Relaxed crystal structures

Ca2MnH6 (Fm-3m), relaxed in r2SCAN:
{"group": "Fm-3m", "cell": {"a": 7.077}, "sites": [["Ca", "8c", 0.25, 0.25, 0.25], ["Mn", "4a", 0, 0, 0], ["H", "24e", 0.2331, 0, 0]]}

CaReH8 (Imm2), relaxed in r2SCAN:
{"group": "Imm2", "cell": {"a": 4.106, "b": 5.334, "c": 7.508}, "sites": [["Re", "2a", 0, 0, 0], ["Ca", "2a", 0, 0, 0.5504], ["H", "2a", 0, 0, 0.2262], ["H", "4d", 0, 0.3009, 0.0745], ["H", "8e", 0.2226, 0.1641, 0.8575], ["H", "2b", 0.5, 0, 0.0516]]}

CaReH8 (Cm), relaxed in r2SCAN:
{"group": "Cm", "cell": {"a": 8.612, "b": 5.262, "c": 4.295, "beta": 119.5}, "sites": [["Re", "2a", 0, 0, 0], ["Ca", "2a", 0.5522, 0, 0.5548], ["H", "2a", 0.2257, 0, 0.2358], ["H", "4b", 0.0761, 0.3042, 0.075], ["H", "4b", 0.8553, 0.1696, 0.6506], ["H", "4b", 0.8618, 0.1688, 0.0861], ["H", "2a", 0.0486, 0, 0.6475]]}

Ca2IrH6 (Fm-3m), relaxed in HSE06:
{"group": "Fm-3m", "cell": {"a": 7.24}, "sites": [["Ca", "8c", 0.25, 0.25, 0.25], ["Ir", "4a", 0, 0, 0], ["H", "24e", 0.2352, 0, 0]]}

Ca2WH7 (C2/m), relaxed in r2SCAN:
{"group": "C2/m", "cell": {"a": 7.477, "b": 7.696, "c": 7.685, "beta": 90.6}, "sites": [["Ca", "4g", 0, 0.2382, 0], ["Ca", "4h", 0, 0.241, 0.5], ["W", "4i", 0.2561, 0, 0.7504], ["H", "4i", 0.013, 0, 0.7547], ["H", "4i", 0.193, 0, 0.5246], ["H", "4i", 0.2021, 0, 0.9778], ["H", "4i", 0.4445, 0, 0.6212], ["H", "4i", 0.4582, 0, 0.8682], ["H", "8j", 0.2478, 0.2383, 0.7435]]}

Ca2ReH7 (Imm2), relaxed in r2SCAN:
{"group": "Imm2", "cell": {"a": 7.745, "b": 5.237, "c": 5.188}, "sites": [["Re", "2a", 0, 0, 0], ["Ca", "4c", 0.2536, 0, 0.503], ["H", "4d", 0, 0.211, 0.2626], ["H", "4d", 0, 0.2983, 0.8676], ["H", "2a", 0, 0, 0.6797], ["H", "4c", 0.2288, 0, 0.0012]]}

CaPtH6 (F-43m), relaxed in r2SCAN:
{"group": "F-43m", "cell": {"a": 7.099}, "sites": [["Pt", "4a", 0, 0, 0], ["Ca", "4c", 0.25, 0.25, 0.25], ["H", "24f", 0.2303, 0, 0]]}
